Relaxed crystal structures

Y2AlTe (R-3m), relaxed in r2SCAN:
{"group": "R-3m", "cell": {"a": 4.096, "c": 23.355}, "sites": [["Y", "6c", 0, 0, 0.2523], ["Al", "3a", 0, 0, 0], ["Te", "3b", 0, 0, 0.5]]}
